Relaxed structures from a DFT study of an adlayer of C6H6 on Ru(0001)

They can include metastable forms and reference structures, such as a clean host or a free molecule. Learned potentials proposed many of the starting structures, and made any amorphous part.

A slab (C6H6Ru64), relaxed in rev-vdW-DF2 with the first 32 atoms held:
76
Lattice="10.8425 0 0 -5.4212 9.3898 0 0 0 25" pbc="T T F"
Ru 0 1.565 6
Ru 2.711 1.565 6
Ru 5.421 1.565 6
Ru 8.132 1.565 6
Ru -1.355 3.912 6
Ru 1.355 3.912 6
Ru 4.066 3.912 6
Ru 6.777 3.912 6
Ru -2.711 6.26 6
Ru 0 6.26 6
Ru 2.711 6.26 6
Ru 5.421 6.26 6
Ru -4.066 8.607 6
Ru -1.355 8.607 6
Ru 1.355 8.607 6
Ru 4.066 8.607 6
Ru 1.355 0.783 8.138
Ru 4.066 0.783 8.138
Ru 6.777 0.783 8.138
Ru 9.487 0.783 8.138
Ru 0 3.13 8.138
Ru 2.711 3.13 8.138
Ru 5.421 3.13 8.138
Ru 8.132 3.13 8.138
Ru -1.355 5.477 8.138
Ru 1.355 5.477 8.138
Ru 4.066 5.477 8.138
Ru 6.777 5.477 8.138
Ru -2.711 7.825 8.138
Ru 0 7.825 8.138
Ru 2.711 7.825 8.138
Ru 5.421 7.825 8.138
Ru 0.012 1.556 10.272
Ru 2.713 1.557 10.27
Ru 5.423 1.564 10.274
Ru 8.145 1.564 10.275
Ru -1.349 3.916 10.27
Ru 1.362 3.909 10.264
Ru 4.074 3.914 10.27
Ru 6.782 3.906 10.268
Ru -2.703 6.256 10.256
Ru 0 6.253 10.27
Ru 2.724 6.254 10.271
Ru 5.428 6.255 10.256
Ru -4.06 8.604 10.256
Ru -1.347 8.606 10.268
Ru 1.363 8.597 10.275
Ru 4.071 8.604 10.27
Ru 1.36 0.811 12.324
Ru 4.091 0.801 12.322
Ru 6.78 0.78 12.328
Ru 9.472 0.799 12.321
Ru 0.002 3.13 12.327
Ru 2.712 3.13 12.326
Ru 5.418 3.099 12.322
Ru 8.144 3.102 12.321
Ru -1.327 5.461 12.322
Ru 1.356 5.476 12.327
Ru 4.043 5.459 12.324
Ru 0.03 7.828 12.322
Ru 2.688 7.829 12.321
Ru 6.78 5.425 12.418
Ru 5.382 7.846 12.42
Ru -2.664 7.85 12.418
C -3.335 5.787 14.516
C 6.077 5.776 14.518
C 5.338 7.038 14.519
C -2.613 7.058 14.517
C -3.337 8.291 14.517
C 6.043 8.28 14.521
H -2.81 4.91 14.904
H 5.565 4.894 14.909
H 4.316 7.021 14.907
H -1.592 7.055 14.907
H -2.841 9.184 14.905
H 5.535 9.166 14.91

A slab (C6H6Ru64), relaxed in rev-vdW-DF2 with the first 32 atoms held:
76
Lattice="10.8425 0 0 -5.4212 9.3898 0 0 0 25" pbc="T T F"
Ru 0 1.565 6
Ru 2.711 1.565 6
Ru 5.421 1.565 6
Ru 8.132 1.565 6
Ru -1.355 3.912 6
Ru 1.355 3.912 6
Ru 4.066 3.912 6
Ru 6.777 3.912 6
Ru -2.711 6.26 6
Ru 0 6.26 6
Ru 2.711 6.26 6
Ru 5.421 6.26 6
Ru -4.066 8.607 6
Ru -1.355 8.607 6
Ru 1.355 8.607 6
Ru 4.066 8.607 6
Ru 1.355 0.783 8.138
Ru 4.066 0.783 8.138
Ru 6.777 0.783 8.138
Ru 9.487 0.783 8.138
Ru 0 3.13 8.138
Ru 2.711 3.13 8.138
Ru 5.421 3.13 8.138
Ru 8.132 3.13 8.138
Ru -1.355 5.477 8.138
Ru 1.355 5.477 8.138
Ru 4.066 5.477 8.138
Ru 6.777 5.477 8.138
Ru -2.711 7.825 8.138
Ru 0 7.825 8.138
Ru 2.711 7.825 8.138
Ru 5.421 7.825 8.138
Ru 4.071 8.605 10.242
Ru 0.01 1.559 10.27
Ru 2.72 1.562 10.281
Ru 5.429 1.561 10.28
Ru 8.136 1.558 10.269
Ru -1.348 3.905 10.259
Ru 1.358 3.911 10.275
Ru 4.073 3.906 10.281
Ru 6.788 3.91 10.277
Ru -2.706 6.258 10.26
Ru 0.01 6.257 10.259
Ru 2.721 6.255 10.27
Ru 5.424 6.256 10.269
Ru -4.061 8.607 10.269
Ru -1.347 8.599 10.277
Ru 1.364 8.607 10.269
Ru 1.395 0.804 12.343
Ru 4.071 0.767 12.33
Ru 6.749 0.799 12.347
Ru 2.707 3.133 12.331
Ru 5.437 3.133 12.33
Ru 0.011 3.164 12.323
Ru 8.13 3.165 12.322
Ru 4.068 5.432 12.343
Ru -1.353 5.476 12.331
Ru 1.332 5.452 12.323
Ru 6.806 5.455 12.322
Ru -2.676 7.811 12.322
Ru -0.031 7.81 12.322
Ru 9.495 0.817 12.374
Ru 2.685 7.802 12.375
Ru 5.455 7.806 12.363
C 9.462 0.688 14.527
C 4.039 7.197 14.465
C 2.785 7.903 14.528
C 5.298 7.902 14.511
C 2.801 9.344 14.46
C 5.279 9.345 14.462
H 0.78 0.486 14.74
H 7.299 0.487 14.734
H 4.04 6.133 14.745
H 9.461 1.701 14.933
H 1.907 7.399 14.936
H 6.171 7.398 14.931

A slab (C6H6Ru64), relaxed in rev-vdW-DF2 with the first 32 atoms held:
76
Lattice="10.8425 0 0 -5.4212 9.3898 0 0 0 25" pbc="T T F"
Ru 0 1.565 6
Ru 2.711 1.565 6
Ru 5.421 1.565 6
Ru 8.132 1.565 6
Ru -1.355 3.912 6
Ru 1.355 3.912 6
Ru 4.066 3.912 6
Ru 6.777 3.912 6
Ru -2.711 6.26 6
Ru 0 6.26 6
Ru 2.711 6.26 6
Ru 5.421 6.26 6
Ru -4.066 8.607 6
Ru -1.355 8.607 6
Ru 1.355 8.607 6
Ru 4.066 8.607 6
Ru 1.355 0.783 8.138
Ru 4.066 0.783 8.138
Ru 6.777 0.783 8.138
Ru 9.487 0.783 8.138
Ru 0 3.13 8.138
Ru 2.711 3.13 8.138
Ru 5.421 3.13 8.138
Ru 8.132 3.13 8.138
Ru -1.355 5.477 8.138
Ru 1.355 5.477 8.138
Ru 4.066 5.477 8.138
Ru 6.777 5.477 8.138
Ru -2.711 7.825 8.138
Ru 0 7.825 8.138
Ru 2.711 7.825 8.138
Ru 5.421 7.825 8.138
Ru 5.426 6.257 10.242
Ru 0.007 1.557 10.259
Ru 2.712 1.563 10.275
Ru 5.428 1.559 10.281
Ru 8.143 1.563 10.277
Ru -1.351 3.91 10.261
Ru 1.365 3.909 10.259
Ru 4.076 3.906 10.268
Ru 6.779 3.908 10.269
Ru -2.706 6.26 10.269
Ru 0.007 6.251 10.276
Ru 2.718 6.26 10.269
Ru -4.057 8.6 10.27
Ru -1.347 8.604 10.281
Ru 1.362 8.603 10.28
Ru 4.07 8.6 10.269
Ru 1.365 0.815 12.324
Ru 4.061 0.784 12.331
Ru 6.792 0.786 12.33
Ru 9.485 0.817 12.322
Ru 0.002 3.128 12.331
Ru 2.686 3.103 12.322
Ru 5.421 3.084 12.343
Ru 8.16 3.107 12.323
Ru -1.322 5.464 12.322
Ru 1.323 5.462 12.321
Ru -2.671 7.845 12.342
Ru 0.005 7.809 12.33
Ru 2.683 7.841 12.348
Ru 4.04 5.452 12.37
Ru 6.809 5.458 12.363
Ru 5.428 7.858 12.376
C 5.363 4.845 14.461
C 6.629 5.536 14.511
C 4.118 5.564 14.522
C 4.148 7.005 14.452
C 6.625 6.979 14.466
C 5.395 7.726 14.528
H 5.351 3.781 14.739
H -3.291 7.5 14.748
H 3.228 7.547 14.725
H 7.495 5.023 14.935
H 3.232 5.069 14.925
H 5.404 8.738 14.939

A slab (C6H6Ru64), relaxed in rev-vdW-DF2 with the first 32 atoms held:
76
Lattice="10.8425 0 0 -5.4212 9.3898 0 0 0 25" pbc="T T F"
Ru 0 1.565 6
Ru 2.711 1.565 6
Ru 5.421 1.565 6
Ru 8.132 1.565 6
Ru -1.355 3.912 6
Ru 1.355 3.912 6
Ru 4.066 3.912 6
Ru 6.777 3.912 6
Ru -2.711 6.26 6
Ru 0 6.26 6
Ru 2.711 6.26 6
Ru 5.421 6.26 6
Ru -4.066 8.607 6
Ru -1.355 8.607 6
Ru 1.355 8.607 6
Ru 4.066 8.607 6
Ru 1.355 0.783 8.138
Ru 4.066 0.783 8.138
Ru 6.777 0.783 8.138
Ru 9.487 0.783 8.138
Ru 0 3.13 8.138
Ru 2.711 3.13 8.138
Ru 5.421 3.13 8.138
Ru 8.132 3.13 8.138
Ru -1.355 5.477 8.138
Ru 1.355 5.477 8.138
Ru 4.066 5.477 8.138
Ru 6.777 5.477 8.138
Ru -2.711 7.825 8.138
Ru 0 7.825 8.138
Ru 2.711 7.825 8.138
Ru 5.421 7.825 8.138
Ru 0.007 1.56 10.256
Ru 2.71 1.558 10.27
Ru 5.435 1.559 10.272
Ru 8.138 1.562 10.256
Ru -1.348 3.909 10.256
Ru 1.363 3.911 10.268
Ru 4.073 3.902 10.275
Ru 6.782 3.91 10.27
Ru -2.699 6.251 10.271
Ru 0.003 6.252 10.27
Ru 2.712 6.259 10.274
Ru 5.434 6.259 10.275
Ru -4.06 8.611 10.27
Ru -1.349 8.603 10.264
Ru 1.363 8.609 10.27
Ru 4.071 8.601 10.268
Ru 1.384 0.767 12.322
Ru 4.067 0.781 12.327
Ru 6.754 0.764 12.324
Ru 2.741 3.133 12.321
Ru 5.399 3.134 12.321
Ru -1.351 5.506 12.324
Ru 1.38 5.495 12.322
Ru 4.07 5.475 12.328
Ru 6.762 5.495 12.321
Ru -2.709 7.825 12.327
Ru 0.001 7.824 12.326
Ru 2.707 7.794 12.321
Ru 5.433 7.797 12.322
Ru 9.487 0.73 12.418
Ru 0.048 3.153 12.418
Ru 8.095 3.154 12.42
C 8.763 1.097 14.517
C 10.193 1.076 14.518
C 0.099 2.332 14.515
C 8.05 2.373 14.522
C -2.06 3.6 14.519
C -0.598 3.581 14.519
H 8.231 0.224 14.904
H 10.699 0.19 14.908
H 1.121 2.308 14.901
H 7.03 2.378 14.913
H -2.55 4.498 14.905
H -0.083 4.462 14.91

A slab (C12H12Ru64), relaxed in rev-vdW-DF2 with the first 32 atoms held:
88
Lattice="10.8425 0 0 -5.4212 9.3898 0 0 0 25" pbc="T T F"
Ru 0 1.565 6
Ru 2.711 1.565 6
Ru 5.421 1.565 6
Ru 8.132 1.565 6
Ru -1.355 3.912 6
Ru 1.355 3.912 6
Ru 4.066 3.912 6
Ru 6.777 3.912 6
Ru -2.711 6.26 6
Ru 0 6.26 6
Ru 2.711 6.26 6
Ru 5.421 6.26 6
Ru -4.066 8.607 6
Ru -1.355 8.607 6
Ru 1.355 8.607 6
Ru 4.066 8.607 6
Ru 1.355 0.783 8.138
Ru 4.066 0.783 8.138
Ru 6.777 0.783 8.138
Ru 9.487 0.783 8.138
Ru 0 3.13 8.138
Ru 2.711 3.13 8.138
Ru 5.421 3.13 8.138
Ru 8.132 3.13 8.138
Ru -1.355 5.477 8.138
Ru 1.355 5.477 8.138
Ru 4.066 5.477 8.138
Ru 6.777 5.477 8.138
Ru -2.711 7.825 8.138
Ru 0 7.825 8.138
Ru 2.711 7.825 8.138
Ru 5.421 7.825 8.138
Ru 0.005 1.56 10.272
Ru 2.712 1.557 10.257
Ru 5.433 1.561 10.257
Ru 8.138 1.564 10.27
Ru -1.348 3.907 10.27
Ru 1.368 3.912 10.277
Ru 4.074 3.893 10.26
Ru 6.777 3.913 10.279
Ru -2.701 6.254 10.258
Ru 0.001 6.253 10.257
Ru 2.703 6.264 10.26
Ru 5.442 6.264 10.26
Ru -4.061 8.611 10.255
Ru -1.351 8.605 10.282
Ru 1.36 8.608 10.258
Ru 4.07 8.596 10.277
Ru 1.362 0.778 12.297
Ru 6.776 0.78 12.298
Ru 2.739 3.161 12.31
Ru 5.4 3.167 12.312
Ru -1.352 5.479 12.298
Ru 1.405 5.481 12.31
Ru 4.068 5.476 12.319
Ru 6.736 5.481 12.312
Ru 2.728 7.78 12.31
Ru 5.404 7.784 12.31
Ru 9.485 0.72 12.424
Ru 4.077 0.81 12.437
Ru 0.058 3.155 12.424
Ru 8.089 3.16 12.422
Ru -2.736 7.816 12.437
Ru 0.021 7.804 12.434
C 4.832 0.443 14.53
C 3.403 0.501 14.539
C 8.744 1.106 14.497
C 10.176 1.072 14.503
C 0.094 2.321 14.499
C 8.042 2.39 14.501
C -2.055 3.613 14.497
C -0.592 3.579 14.502
C -0.672 7.333 14.529
C -2.131 7.388 14.537
C 0.093 8.541 14.535
C -2.796 8.654 14.532
H 8.222 0.243 14.916
H 10.652 0.187 14.929
H 5.371 1.303 14.93
H 1.102 2.301 14.917
H 7.037 2.42 14.927
H -0.065 4.434 14.928
H -2.543 4.495 14.914
H -0.195 6.436 14.927
H -2.674 6.535 14.948
H 1.104 8.496 14.944
H -3.81 8.69 14.933
H 2.936 1.397 14.95

A slab (C12H12Ru64), relaxed in rev-vdW-DF2 with the first 32 atoms held:
88
Lattice="10.8425 0 0 -5.4212 9.3898 0 0 0 25" pbc="T T F"
Ru 0 1.565 6
Ru 2.711 1.565 6
Ru 5.421 1.565 6
Ru 8.132 1.565 6
Ru -1.355 3.912 6
Ru 1.355 3.912 6
Ru 4.066 3.912 6
Ru 6.777 3.912 6
Ru -2.711 6.26 6
Ru 0 6.26 6
Ru 2.711 6.26 6
Ru 5.421 6.26 6
Ru -4.066 8.607 6
Ru -1.355 8.607 6
Ru 1.355 8.607 6
Ru 4.066 8.607 6
Ru 1.355 0.783 8.138
Ru 4.066 0.783 8.138
Ru 6.777 0.783 8.138
Ru 9.487 0.783 8.138
Ru 0 3.13 8.138
Ru 2.711 3.13 8.138
Ru 5.421 3.13 8.138
Ru 8.132 3.13 8.138
Ru -1.355 5.477 8.138
Ru 1.355 5.477 8.138
Ru 4.066 5.477 8.138
Ru 6.777 5.477 8.138
Ru -2.711 7.825 8.138
Ru 0 7.825 8.138
Ru 2.711 7.825 8.138
Ru 5.421 7.825 8.138
Ru 0.01 1.556 10.257
Ru 2.712 1.561 10.259
Ru 5.415 1.57 10.261
Ru 8.153 1.567 10.261
Ru -1.347 3.915 10.258
Ru 1.359 3.91 10.28
Ru 4.073 3.916 10.257
Ru 6.784 3.901 10.277
Ru -2.702 6.26 10.272
Ru -0.002 6.254 10.255
Ru 2.721 6.254 10.26
Ru 5.43 6.253 10.27
Ru -4.064 8.602 10.271
Ru -1.345 8.611 10.277
Ru 1.361 8.588 10.261
Ru 4.065 8.605 10.279
Ru 1.355 0.784 12.3
Ru 4.112 0.792 12.311
Ru 6.779 0.781 12.32
Ru 9.442 0.779 12.312
Ru 5.445 3.085 12.31
Ru 8.122 3.089 12.31
Ru -1.348 5.476 12.299
Ru 4.068 5.473 12.299
Ru 0.025 7.862 12.31
Ru 2.685 7.855 12.312
Ru -0.013 3.098 12.434
Ru 2.744 3.132 12.431
Ru 6.79 5.415 12.424
Ru 1.34 5.502 12.434
Ru 5.37 7.84 12.421
Ru -2.661 7.864 12.424
C 0.745 2.602 14.526
C 2.199 2.732 14.539
C -0.085 3.767 14.543
C 2.793 4.034 14.524
C 0.528 5.092 14.528
C 1.952 5.228 14.542
C 6.142 5.738 14.508
C -3.271 5.831 14.497
C 5.333 6.956 14.494
C -2.62 7.141 14.508
C 5.967 8.24 14.506
C -3.416 8.332 14.494
H 0.317 1.677 14.916
H 3.808 4.124 14.913
H 5.702 4.836 14.938
H -2.712 4.987 14.906
H -0.058 5.925 14.919
H 4.322 6.894 14.903
H -1.62 7.211 14.939
H 5.404 9.072 14.934
H -2.965 9.239 14.903
H 2.788 1.91 14.95
H -1.09 3.668 14.957
H 2.371 6.147 14.955

A slab (C12H12Ru64), relaxed in rev-vdW-DF2 with the first 32 atoms held:
88
Lattice="10.8425 0 0 -5.4212 9.3898 0 0 0 25" pbc="T T F"
Ru 0 1.565 6
Ru 2.711 1.565 6
Ru 5.421 1.565 6
Ru 8.132 1.565 6
Ru -1.355 3.912 6
Ru 1.355 3.912 6
Ru 4.066 3.912 6
Ru 6.777 3.912 6
Ru -2.711 6.26 6
Ru 0 6.26 6
Ru 2.711 6.26 6
Ru 5.421 6.26 6
Ru -4.066 8.607 6
Ru -1.355 8.607 6
Ru 1.355 8.607 6
Ru 4.066 8.607 6
Ru 1.355 0.783 8.138
Ru 4.066 0.783 8.138
Ru 6.777 0.783 8.138
Ru 9.487 0.783 8.138
Ru 0 3.13 8.138
Ru 2.711 3.13 8.138
Ru 5.421 3.13 8.138
Ru 8.132 3.13 8.138
Ru -1.355 5.477 8.138
Ru 1.355 5.477 8.138
Ru 4.066 5.477 8.138
Ru 6.777 5.477 8.138
Ru -2.711 7.825 8.138
Ru 0 7.825 8.138
Ru 2.711 7.825 8.138
Ru 5.421 7.825 8.138
Ru 0.008 1.564 10.272
Ru 2.71 1.559 10.255
Ru 5.432 1.559 10.258
Ru 8.14 1.56 10.271
Ru -1.352 3.907 10.271
Ru 1.367 3.915 10.277
Ru 4.073 3.893 10.261
Ru 6.776 3.911 10.279
Ru -2.701 6.252 10.257
Ru 0.001 6.255 10.258
Ru 2.704 6.264 10.26
Ru 5.442 6.263 10.26
Ru -4.059 8.61 10.257
Ru -1.351 8.605 10.282
Ru 1.362 8.61 10.257
Ru 4.073 8.596 10.277
Ru 1.363 0.779 12.297
Ru 6.777 0.778 12.298
Ru 2.737 3.166 12.31
Ru 5.398 3.162 12.312
Ru -1.353 5.479 12.298
Ru 1.402 5.485 12.31
Ru 4.069 5.476 12.32
Ru 6.733 5.477 12.312
Ru 2.732 7.78 12.31
Ru 5.409 7.785 12.31
Ru 9.496 0.72 12.424
Ru 4.061 0.809 12.437
Ru 0.052 3.164 12.424
Ru 8.084 3.151 12.422
Ru -2.728 7.801 12.437
Ru 0.029 7.818 12.434
C 3.3 0.438 14.532
C 4.728 0.501 14.539
C -0.598 1.111 14.499
C 8.813 1.065 14.504
C 8.043 2.308 14.497
C 0.094 2.4 14.505
C -0.661 3.616 14.498
C 8.719 3.571 14.503
C -2.029 7.327 14.53
C -0.569 7.388 14.536
C -2.798 8.533 14.539
C 0.09 8.658 14.529
H 8.343 0.177 14.93
H -0.069 0.251 14.915
H 2.758 1.296 14.933
H 7.034 2.281 14.913
H 1.099 2.437 14.931
H 8.184 4.422 14.929
H -0.181 4.504 14.915
H -2.501 6.428 14.929
H -0.022 6.537 14.944
H 1.106 8.697 14.927
H 5.193 1.399 14.95
H -3.808 8.485 14.951

A slab (C12H12Ru64), relaxed in rev-vdW-DF2 with the first 32 atoms held:
88
Lattice="10.8425 0 0 -5.4212 9.3898 0 0 0 25" pbc="T T F"
Ru 0 1.565 6
Ru 2.711 1.565 6
Ru 5.421 1.565 6
Ru 8.132 1.565 6
Ru -1.355 3.912 6
Ru 1.355 3.912 6
Ru 4.066 3.912 6
Ru 6.777 3.912 6
Ru -2.711 6.26 6
Ru 0 6.26 6
Ru 2.711 6.26 6
Ru 5.421 6.26 6
Ru -4.066 8.607 6
Ru -1.355 8.607 6
Ru 1.355 8.607 6
Ru 4.066 8.607 6
Ru 1.355 0.783 8.138
Ru 4.066 0.783 8.138
Ru 6.777 0.783 8.138
Ru 9.487 0.783 8.138
Ru 0 3.13 8.138
Ru 2.711 3.13 8.138
Ru 5.421 3.13 8.138
Ru 8.132 3.13 8.138
Ru -1.355 5.477 8.138
Ru 1.355 5.477 8.138
Ru 4.066 5.477 8.138
Ru 6.777 5.477 8.138
Ru -2.711 7.825 8.138
Ru 0 7.825 8.138
Ru 2.711 7.825 8.138
Ru 5.421 7.825 8.138
Ru 0.006 1.56 10.272
Ru 2.712 1.558 10.257
Ru 5.433 1.561 10.257
Ru 8.139 1.563 10.271
Ru -1.348 3.907 10.271
Ru 1.368 3.913 10.277
Ru 4.074 3.893 10.26
Ru 6.777 3.913 10.279
Ru -2.701 6.253 10.258
Ru 0.001 6.253 10.257
Ru 2.703 6.264 10.26
Ru 5.442 6.264 10.26
Ru -4.06 8.611 10.256
Ru -1.351 8.605 10.283
Ru 1.36 8.609 10.258
Ru 4.07 8.596 10.277
Ru 1.362 0.778 12.297
Ru 6.776 0.78 12.298
Ru 2.739 3.162 12.31
Ru 5.399 3.167 12.312
Ru -1.352 5.479 12.298
Ru 1.405 5.482 12.31
Ru 4.068 5.476 12.32
Ru 6.736 5.481 12.312
Ru 2.729 7.78 12.31
Ru 5.405 7.784 12.31
Ru 9.487 0.72 12.425
Ru 4.074 0.81 12.437
Ru 0.057 3.157 12.425
Ru 8.088 3.159 12.422
Ru -2.734 7.813 12.438
Ru 0.022 7.806 12.434
C 3.384 0.491 14.537
C 4.813 0.455 14.532
C 8.755 1.099 14.499
C 10.187 1.078 14.503
C 0.094 2.334 14.501
C 8.042 2.376 14.501
C -2.066 3.606 14.498
C -0.604 3.585 14.502
C -0.652 7.343 14.531
C -2.113 7.377 14.537
C -2.797 8.633 14.533
C 0.093 8.563 14.534
H 8.242 0.232 14.919
H 10.673 0.198 14.928
H 5.339 1.323 14.934
H 2.903 1.381 14.947
H 1.102 2.324 14.921
H 7.036 2.397 14.925
H -0.084 4.446 14.926
H -2.562 4.484 14.918
H -2.643 6.515 14.946
H -0.162 6.454 14.931
H 1.105 8.534 14.941
H -3.811 8.653 14.937

A slab (C18H18Ru64), relaxed in rev-vdW-DF2 with the first 32 atoms held:
100
Lattice="10.8425 0 0 -5.4212 9.3898 0 0 0 25" pbc="T T F"
Ru 0 1.565 6
Ru 2.711 1.565 6
Ru 5.421 1.565 6
Ru 8.132 1.565 6
Ru -1.355 3.912 6
Ru 1.355 3.912 6
Ru 4.066 3.912 6
Ru 6.777 3.912 6
Ru -2.711 6.26 6
Ru 0 6.26 6
Ru 2.711 6.26 6
Ru 5.421 6.26 6
Ru -4.066 8.607 6
Ru -1.355 8.607 6
Ru 1.355 8.607 6
Ru 4.066 8.607 6
Ru 1.355 0.783 8.138
Ru 4.066 0.783 8.138
Ru 6.777 0.783 8.138
Ru 9.487 0.783 8.138
Ru 0 3.13 8.138
Ru 2.711 3.13 8.138
Ru 5.421 3.13 8.138
Ru 8.132 3.13 8.138
Ru -1.355 5.477 8.138
Ru 1.355 5.477 8.138
Ru 4.066 5.477 8.138
Ru 6.777 5.477 8.138
Ru -2.711 7.825 8.138
Ru 0 7.825 8.138
Ru 2.711 7.825 8.138
Ru 5.421 7.825 8.138
Ru 0.008 1.566 10.273
Ru 2.709 1.559 10.255
Ru 5.43 1.56 10.259
Ru 8.141 1.559 10.271
Ru -1.354 3.907 10.271
Ru 1.366 3.916 10.275
Ru 4.072 3.893 10.26
Ru 6.775 3.911 10.278
Ru -2.703 6.251 10.258
Ru 0.001 6.257 10.259
Ru 2.703 6.265 10.26
Ru 5.442 6.263 10.26
Ru -4.059 8.609 10.259
Ru -1.351 8.605 10.28
Ru 1.363 8.609 10.258
Ru 4.074 8.596 10.276
Ru 1.363 0.78 12.299
Ru 6.776 0.778 12.299
Ru 2.734 3.166 12.309
Ru 5.397 3.158 12.309
Ru -1.354 5.48 12.3
Ru 1.397 5.485 12.308
Ru 4.068 5.476 12.321
Ru 6.733 5.475 12.312
Ru 2.733 7.782 12.309
Ru 5.411 7.788 12.309
Ru 9.5 0.721 12.427
Ru 4.054 0.811 12.437
Ru 8.08 3.147 12.425
Ru 0.051 3.17 12.429
Ru -2.727 7.796 12.435
Ru 0.033 7.824 12.438
C 3.252 0.416 14.529
C 4.677 0.532 14.543
C -0.572 1.131 14.501
C 8.84 1.054 14.507
C 8.043 2.281 14.497
C 0.091 2.435 14.513
C -0.692 3.635 14.5
C 8.69 3.559 14.506
C -1.988 7.313 14.528
C -0.53 7.423 14.542
C -2.801 8.489 14.541
C 0.081 8.716 14.528
H 8.39 0.155 14.932
H -0.025 0.28 14.912
H 2.676 1.256 14.922
H 7.032 2.225 14.908
H 1.093 2.494 14.944
H 8.136 4.401 14.928
H -0.233 4.537 14.912
H -2.432 6.396 14.92
H 1.097 8.799 14.919
H 5.111 1.443 14.959
H 0.042 6.591 14.957
H -3.807 8.402 14.956
H 3.341 4.837 15.171
C 4.011 5.485 15.743
H 5.615 4.045 15.771
H 2.593 7.106 15.844
C 5.293 5.044 16.075
C 3.597 6.766 16.114
C 6.161 5.881 16.778
C 4.464 7.607 16.814
H 7.16 5.533 17.049
C 5.749 7.166 17.142
H 4.142 8.609 17.105
H -4.413 7.821 17.69

A slab (C18H18Ru64), relaxed in rev-vdW-DF2 with the first 32 atoms held:
100
Lattice="10.8425 0 0 -5.4212 9.3898 0 0 0 25" pbc="T T F"
Ru 0 1.565 6
Ru 2.711 1.565 6
Ru 5.421 1.565 6
Ru 8.132 1.565 6
Ru -1.355 3.912 6
Ru 1.355 3.912 6
Ru 4.066 3.912 6
Ru 6.777 3.912 6
Ru -2.711 6.26 6
Ru 0 6.26 6
Ru 2.711 6.26 6
Ru 5.421 6.26 6
Ru -4.066 8.607 6
Ru -1.355 8.607 6
Ru 1.355 8.607 6
Ru 4.066 8.607 6
Ru 1.355 0.783 8.138
Ru 4.066 0.783 8.138
Ru 6.777 0.783 8.138
Ru 9.487 0.783 8.138
Ru 0 3.13 8.138
Ru 2.711 3.13 8.138
Ru 5.421 3.13 8.138
Ru 8.132 3.13 8.138
Ru -1.355 5.477 8.138
Ru 1.355 5.477 8.138
Ru 4.066 5.477 8.138
Ru 6.777 5.477 8.138
Ru -2.711 7.825 8.138
Ru 0 7.825 8.138
Ru 2.711 7.825 8.138
Ru 5.421 7.825 8.138
Ru 1.362 3.901 10.245
Ru -2.712 6.241 10.244
Ru -0.007 6.264 10.245
Ru 2.723 6.26 10.245
Ru -1.34 8.618 10.244
Ru 0.009 1.552 10.284
Ru 2.719 1.569 10.273
Ru 5.423 1.579 10.276
Ru 8.143 1.558 10.261
Ru -1.33 3.905 10.258
Ru 4.07 3.911 10.285
Ru 6.767 3.903 10.277
Ru 5.422 6.251 10.273
Ru -4.069 8.61 10.277
Ru 1.374 8.589 10.257
Ru 4.082 8.606 10.286
Ru 4.058 0.778 12.298
Ru 0.021 3.138 12.304
Ru -1.349 5.489 12.268
Ru 6.777 5.486 12.298
Ru -0.005 7.814 12.268
Ru 2.714 7.803 12.304
Ru 6.753 0.715 12.367
Ru 1.373 0.758 12.425
Ru 9.449 0.801 12.373
Ru 2.687 3.124 12.421
Ru 5.47 3.104 12.386
Ru 8.18 3.185 12.366
Ru 1.278 5.521 12.37
Ru 4.059 5.502 12.42
Ru -2.648 7.791 12.364
Ru 5.452 7.822 12.422
C 0.986 4.852 14.44
C 1.694 6.099 14.442
C 1.02 0.248 14.539
C 2.449 0.258 14.483
C 7.5 0.49 14.483
C 6.275 1.217 14.493
C 8.799 1.159 14.459
C 8.767 2.619 14.479
C 6.247 2.677 14.456
C 7.544 3.351 14.493
C 1.724 3.595 14.469
C 3.152 3.608 14.522
C 3.873 4.875 14.522
C 3.152 6.109 14.466
C 6.448 7.137 14.483
C -2.944 7.15 14.454
C -2.238 8.395 14.451
C 5.72 8.366 14.539
H -1.176 3.125 14.84
H -0.039 4.854 14.82
H -2.408 6.257 14.787
H 1.169 6.979 14.823
H -1.196 8.394 14.783
H 2.062 8.85 14.849
H 5.38 0.714 14.87
H 2.967 1.125 14.889
H 1.212 2.735 14.899
H 7.561 4.375 14.874
H 5.97 6.243 14.88
H 3.628 6.99 14.891
H 0.531 1.079 15.048
H 3.648 2.771 15.013
H 4.843 4.878 15.017
H 9.549 0.712 15.114
H 5.484 3.133 15.093
H 4.758 8.357 15.051
